Relaxed structures: Fm-3m AgCl(100) on I4/mmm SnF4(001)

1 cell of AgCl(100) on 1 of SnF4(001), with [01-1] along [100]; the film is strained by +4.5% and +4.5% in the plane and −3.9% along its normal. The learned potential PET-MAD placed the film on the substrate, for up to three pairs of terminations. DFT then relaxed up to 6 Å on each side of the interface, with the rest of the substrate held and the rest of the film rigid, and the same atoms of each slab alone.

The interface (8 Ag, 8 Cl, 20 F and 5 Sn atoms), relaxed in r2SCAN+rVV10:
41
Lattice="4.0647 0 0 0 4.0647 0 0 0 53.76" pbc="T T F"
F 4.053 0 6.836
F 4.063 2.03 8.699
F 2.028 4.061 8.699
Sn 4.061 4.061 8.714
F 4.061 0.003 10.604
F 2.03 2.034 10.737
F 2.032 0 12.628
F 0 2.032 12.628
Sn 2.032 2.032 12.628
F 0 0 14.531
F 2.032 2.032 14.528
Sn 0 0 16.431
F 2.032 0 16.431
F 0 2.032 16.431
F 0 0 18.331
F 2.032 2.032 18.334
F 2.032 0 20.234
F 0 2.032 20.234
Sn 2.032 2.032 20.234
F 2.03 2.033 22.134
F 4.059 0 22.164
F 2.024 0 24.125
F 4.058 2.031 24.126
Sn 4.056 4.064 24.054
F 4.047 4.061 25.951
Cl 1.855 1.939 28.227
Ag 3.808 3.918 28.355
Ag 1.91 1.988 30.854
Cl 3.95 4.026 30.962
Cl 1.915 1.995 33.55
Ag 3.947 4.027 33.55
Ag 1.915 1.995 36.193
Cl 3.947 4.027 36.193
Cl 1.915 1.995 38.837
Ag 3.947 4.027 38.837
Ag 1.915 1.995 41.48
Cl 3.947 4.027 41.48
Cl 1.926 2.01 44.087
Ag 3.962 4.04 44.206
Ag 1.933 2.017 46.706
Cl 3.957 4.052 46.886

The strained slab of Fm-3m AgCl(100) alone (8 Ag and 8 Cl atoms), relaxed in r2SCAN+rVV10:
16
Lattice="4.0647 0 0 0 4.0647 0 0 0 32" pbc="T T F"
Cl 1.263 1.962 6.668
Ag 2.867 3.993 7.095
Ag 1.923 1.968 9.287
Cl 3.994 4.003 9.436
Cl 1.892 1.981 12.024
Ag 3.924 4.013 12.024
Ag 1.892 1.981 14.668
Cl 3.924 4.013 14.668
Cl 1.892 1.981 17.311
Ag 3.924 4.013 17.311
Ag 1.892 1.981 19.955
Cl 3.924 4.013 19.955
Cl 1.903 1.997 22.561
Ag 3.939 4.026 22.68
Ag 1.91 2.003 25.18
Cl 3.934 4.038 25.36
